Relaxed structures: Cu3AsS4

In Cu3AsS4, one S atom in 16 was replaced by Br, Sb or I. All runs used one cell of 32 atoms, in which the atoms and the lattice relaxed.

Cu3AsS4 (I-42m), relaxed in HSE06:
{"group": "I-42m", "cell": {"a": 5.306, "c": 10.488}, "sites": [["As", "2b", 0, 0, 0.5], ["Cu", "2a", 0, 0, 0], ["Cu", "4d", 0, 0.5, 0.25], ["S", "8i", 0.2397, 0.2397, 0.3767]]}

Br substituting for S in Cu3AsS4 (I-42m), 1 in 16, relaxed in r2SCAN:
32
Lattice="5.2818 -5.2818 -0.1169 -5.2377 -5.2377 0 0.1374 -5.3751 -10.7662" pbc="T T T"
As 2.805 -8.042 -10.812
Cu 0.101 -5.339 -10.621
S 1.499 -11.974 -9.556
S -1.12 -9.356 -9.54
S 1.499 -6.737 -9.455
S 4.062 -9.3 -9.404
Cu 0.246 -13.277 -8.164
Cu -2.367 -10.69 -8.197
Cu 2.802 -10.721 -8.164
Cu 0.215 -8.108 -8.197
S -3.681 -9.393 -6.889
S -1.082 -6.795 -6.889
S -1.098 -11.98 -6.835
S 1.504 -9.378 -6.835
Cu 2.586 -7.824 -5.611
As -0.015 -5.223 -5.604
As 0.137 -10.612 -5.473
Cu -2.479 -7.996 -5.484
S 1.29 -6.528 -4.234
S -1.18 -9.296 -4.114
S -3.815 -6.661 -4.088
Br -1.577 -3.661 -3.563
Cu 0.036 -7.839 -2.853
Cu 2.601 -5.274 -2.853
Cu -2.927 -5.425 -2.424
Cu 0.187 -2.311 -2.424
S 1.212 -9.152 -1.362
S -1.302 -6.62 -1.43
S 3.914 -6.45 -1.362
S 1.382 -3.936 -1.43
Cu 0.041 -5.279 -0.143
As -2.618 -2.619 -0.001

Br substituting for S in Cu3AsS4 (I-42m), 1 in 16, relaxed in PBEsol:
32
Lattice="5.2468 -5.2468 -0.1091 -5.2052 -5.2052 0 0.1287 -5.3339 -10.6642" pbc="T T T"
As 2.768 -7.973 -10.706
Cu 5.33 -10.535 -10.631
S 1.468 -11.878 -9.446
S -1.092 -9.318 -9.425
S 4.043 -9.248 -9.292
S 1.445 -6.651 -9.34
Cu 0.24 -13.188 -8.082
Cu -2.367 -10.612 -8.111
Cu 2.778 -10.65 -8.082
Cu 0.202 -8.044 -8.111
S -1.114 -11.917 -6.789
S -3.654 -9.31 -6.817
S 1.507 -9.297 -6.789
S -1.101 -6.757 -6.817
Cu 2.568 -7.773 -5.557
As -0.03 -5.175 -5.523
As 0.123 -10.533 -5.42
Cu -2.475 -7.935 -5.425
S 1.297 -6.502 -4.178
S -1.208 -9.202 -4.051
S -3.779 -6.631 -4.041
Br -1.574 -3.631 -3.536
Cu 0.037 -7.793 -2.821
Cu 2.588 -5.242 -2.821
Cu -2.897 -5.398 -2.405
Cu 0.193 -2.308 -2.405
S 1.183 -9.117 -1.372
S -1.269 -6.56 -1.432
S 3.912 -6.388 -1.372
S 1.354 -3.936 -1.432
Cu 0.047 -5.253 -0.136
As -2.592 -2.613 -0.006

Br substituting for S in Cu3AsS4 (I-42m), 1 in 16, relaxed in HSE06:
32
Lattice="5.3379 -5.3379 -0.0926 -5.2868 -5.2868 0 0.1178 -5.4046 -10.7354" pbc="T T T"
As 2.789 -13.362 -10.82
As 2.82 -8.107 -10.766
Cu 0.097 -5.384 -10.617
S 1.518 -12.091 -9.522
S -1.224 -9.35 -9.533
S 1.546 -6.833 -9.465
S 4.053 -9.34 -9.405
Cu -2.41 -10.76 -8.169
Cu 0.187 -8.164 -8.169
Cu 0.226 -13.382 -8.11
Cu 2.808 -10.8 -8.11
S -1.097 -12.014 -6.761
S -3.78 -9.486 -6.849
S 1.441 -9.477 -6.761
S -1.087 -6.794 -6.849
As 0.052 -5.338 -5.567
Cu -2.518 -8.056 -5.496
Cu 2.627 -7.913 -5.541
As 0.13 -10.703 -5.434
S 1.305 -6.592 -4.197
S -1.144 -9.429 -4.13
S -3.907 -6.667 -4.1
Br -1.496 -3.79 -3.641
Cu 0.041 -7.914 -2.815
Cu 2.627 -5.328 -2.815
Cu -2.944 -5.446 -2.422
Cu 0.159 -2.342 -2.422
S -1.361 -6.714 -1.376
S 1.427 -3.925 -1.376
S 1.291 -9.188 -1.313
S 3.902 -6.578 -1.313
Cu 0.03 -5.317 -0.12

Sb substituting for S in Cu3AsS4 (I-42m), 1 in 16, relaxed in r2SCAN:
32
Lattice="5.3229 -5.3229 -0.0092 -5.2569 -5.2569 0 0.0421 -5.299 -10.6248" pbc="T T T"
As 2.77 -8.027 -10.582
As -2.578 -7.936 -10.607
Cu 0.06 -5.317 -10.555
S 1.43 -11.943 -9.32
S -1.245 -9.269 -9.324
S 1.428 -6.684 -9.31
S 4.062 -9.319 -9.206
Cu 0.158 -13.258 -7.96
Cu 2.745 -10.672 -7.96
Cu -2.538 -10.604 -8.011
Cu 0.09 -7.976 -8.011
S -1.184 -11.898 -6.733
S -3.855 -9.304 -6.689
S 1.384 -9.33 -6.733
S -1.21 -6.658 -6.689
Cu 2.589 -7.846 -5.514
As 0.03 -5.287 -5.365
As 0.052 -10.566 -5.335
Cu -2.543 -7.971 -5.346
S 1.347 -6.604 -4.067
S -1.247 -9.267 -3.97
S -3.888 -6.626 -4.046
Sb -1.434 -3.823 -3.785
Cu 0.029 -7.88 -2.686
Cu 2.623 -5.286 -2.686
Cu -2.863 -5.429 -2.47
Cu 0.172 -2.394 -2.47
S 1.287 -9.206 -1.304
S -1.32 -6.608 -1.343
S 3.949 -6.544 -1.304
S 1.352 -3.937 -1.343
Cu 0.053 -5.31 -0.031

Sb substituting for S in Cu3AsS4 (I-42m), 1 in 16, relaxed in PBEsol:
32
Lattice="5.2886 -5.2886 -0.0069 -5.2223 -5.2223 0 0.04 -5.2623 -10.5457" pbc="T T T"
As 2.752 -7.974 -10.508
As -2.552 -7.893 -10.526
Cu 0.059 -5.282 -10.487
S 1.399 -11.844 -9.238
S -1.202 -9.242 -9.214
S 1.397 -6.62 -9.232
S 4.059 -9.281 -9.128
Cu 0.165 -13.176 -7.911
Cu 2.732 -10.609 -7.911
Cu -2.516 -10.549 -7.944
Cu 0.104 -7.929 -7.944
S -1.188 -11.858 -6.693
S 1.413 -9.257 -6.693
S -3.811 -9.229 -6.659
S -1.216 -6.634 -6.659
Cu 2.559 -7.781 -5.471
As 0.044 -10.488 -5.283
Cu -2.523 -7.921 -5.321
As 0.026 -5.248 -5.328
S -3.836 -6.609 -4.021
S 1.349 -6.572 -4.013
S -1.279 -9.166 -3.914
Sb -1.442 -3.781 -3.725
Cu 0.021 -7.819 -2.663
Cu 2.596 -5.243 -2.663
Cu -2.873 -5.408 -2.438
Cu 0.186 -2.35 -2.438
S 1.247 -9.157 -1.32
S -1.293 -6.53 -1.348
S 3.935 -6.469 -1.32
S 1.308 -3.929 -1.348
Cu 0.051 -5.273 -0.018

Sb substituting for S in Cu3AsS4 (I-42m), 1 in 16, relaxed in HSE06:
32
Lattice="5.3781 -5.3781 -0.0091 -5.2782 -5.2782 0 0.0591 -5.3373 -10.6292" pbc="T T T"
As 2.793 -13.349 -10.619
As 2.816 -8.094 -10.583
Cu 0.099 -5.377 -10.567
S 1.511 -12.067 -9.351
S -1.285 -9.271 -9.384
S 4.074 -9.352 -9.256
S 1.511 -6.789 -9.332
Cu -2.532 -10.651 -8.011
Cu 0.095 -8.024 -8.011
Cu 0.194 -13.349 -7.949
Cu 2.792 -10.75 -7.949
S -1.127 -11.926 -6.703
S -3.902 -9.39 -6.673
S 1.37 -9.429 -6.703
S -1.167 -6.654 -6.673
Cu 2.67 -7.949 -5.471
As 0.097 -10.654 -5.356
Cu -2.518 -8.039 -5.382
As 0.044 -5.322 -5.346
S -3.945 -6.611 -4.091
S 1.355 -6.633 -4.12
S -1.154 -9.402 -4.019
Sb -1.406 -3.872 -3.758
Cu 0.068 -7.92 -2.706
Cu 2.642 -5.347 -2.706
Cu -2.896 -5.483 -2.442
Cu 0.205 -2.382 -2.442
S 1.375 -9.227 -1.277
S -1.344 -6.711 -1.316
S 3.948 -6.653 -1.277
S 1.432 -3.934 -1.316
Cu 0.067 -5.345 -0.054

I substituting for S in Cu3AsS4 (I-42m), 1 in 16, relaxed in r2SCAN:
32
Lattice="5.2971 -5.2971 -0.1027 -5.2771 -5.2771 0 0.1117 -5.3888 -10.7807" pbc="T T T"
As 2.761 -13.315 -10.876
As 2.806 -8.083 -10.786
Cu 0.088 -5.365 -10.639
S 1.461 -12.015 -9.554
S -1.17 -9.385 -9.56
S 1.486 -6.763 -9.463
S 4.065 -9.342 -9.385
Cu 0.206 -13.334 -8.164
Cu 2.78 -10.76 -8.164
Cu -2.411 -10.73 -8.225
Cu 0.176 -8.143 -8.225
S -1.141 -12.013 -6.855
S -3.703 -9.413 -6.907
S 1.459 -9.414 -6.855
S -1.141 -6.851 -6.907
Cu 2.547 -7.824 -5.662
As 0.032 -5.31 -5.671
As 0.091 -10.645 -5.473
Cu -2.513 -8.041 -5.477
S 1.284 -6.561 -4.221
S -1.22 -9.334 -4.096
S -3.868 -6.686 -4.106
I -1.485 -3.792 -3.636
Cu -0.005 -7.865 -2.841
Cu 2.588 -5.272 -2.841
Cu -3.037 -5.502 -2.362
Cu 0.225 -2.24 -2.362
S -1.348 -6.662 -1.393
S 1.385 -3.929 -1.393
S 1.175 -9.173 -1.343
S 3.896 -6.452 -1.343
Cu 0.029 -5.306 -0.135

I substituting for S in Cu3AsS4 (I-42m), 1 in 16, relaxed in PBEsol:
32
Lattice="5.2583 -5.2583 -0.0922 -5.2444 -5.2444 0 0.0983 -5.3427 -10.6772" pbc="T T T"
As 2.766 -8.01 -10.676
Cu 0.065 -5.309 -10.534
S 1.421 -11.91 -9.443
S -1.149 -9.34 -9.441
S 4.041 -9.286 -9.263
S 1.428 -6.672 -9.348
Cu 0.195 -13.236 -8.08
Cu 2.747 -10.684 -8.08
Cu -2.416 -10.649 -8.138
Cu 0.161 -8.073 -8.138
S -1.164 -11.947 -6.804
S -3.675 -9.32 -6.837
S 1.458 -9.324 -6.804
S -1.169 -6.814 -6.837
Cu 2.523 -7.768 -5.598
As 0.018 -5.262 -5.597
As 0.07 -10.559 -5.418
Cu -2.513 -7.976 -5.413
S 1.286 -6.531 -4.155
S -3.833 -6.656 -4.063
S -1.252 -9.236 -4.028
I -1.482 -3.762 -3.599
Cu -0.009 -7.814 -2.805
Cu 2.569 -5.236 -2.805
Cu -3.011 -5.478 -2.345
Cu 0.234 -2.233 -2.345
S -1.319 -6.596 -1.394
S 1.352 -3.925 -1.394
S 1.137 -9.136 -1.35
S 3.892 -6.382 -1.35
Cu 0.03 -5.275 -0.13
As -2.62 -2.624 -0.004

I substituting for S in Cu3AsS4 (I-42m), 1 in 16, relaxed in HSE06:
32
Lattice="5.3795 -5.3795 -0.0733 -5.3202 -5.3202 0 0.1038 -5.4239 -10.7099" pbc="T T T"
As 2.806 -13.446 -10.762
As 2.833 -8.153 -10.704
Cu 0.1 -5.42 -10.586
S 1.526 -12.167 -9.475
S -1.247 -9.393 -9.513
S 4.075 -9.395 -9.364
S 1.547 -6.868 -9.421
Cu 0.21 -13.458 -8.081
Cu 2.818 -10.85 -8.081
Cu -2.468 -10.779 -8.145
Cu 0.138 -8.172 -8.145
S -1.108 -12.046 -6.777
S -3.827 -9.501 -6.813
S 1.405 -9.532 -6.777
S -1.139 -6.813 -6.813
Cu 2.583 -7.903 -5.641
Cu -2.527 -8.113 -5.464
As 0.122 -5.443 -5.531
As 0.112 -10.752 -5.419
S -1.159 -9.481 -4.103
S -3.957 -6.684 -4.101
S 1.365 -6.685 -4.133
I -1.459 -3.862 -3.745
Cu 0.034 -7.988 -2.774
Cu 2.668 -5.355 -2.774
Cu -2.997 -5.523 -2.369
Cu 0.203 -2.323 -2.369
S 1.312 -9.256 -1.282
S -1.372 -6.771 -1.345
S 3.935 -6.632 -1.282
S 1.451 -3.948 -1.345
Cu 0.049 -5.369 -0.106
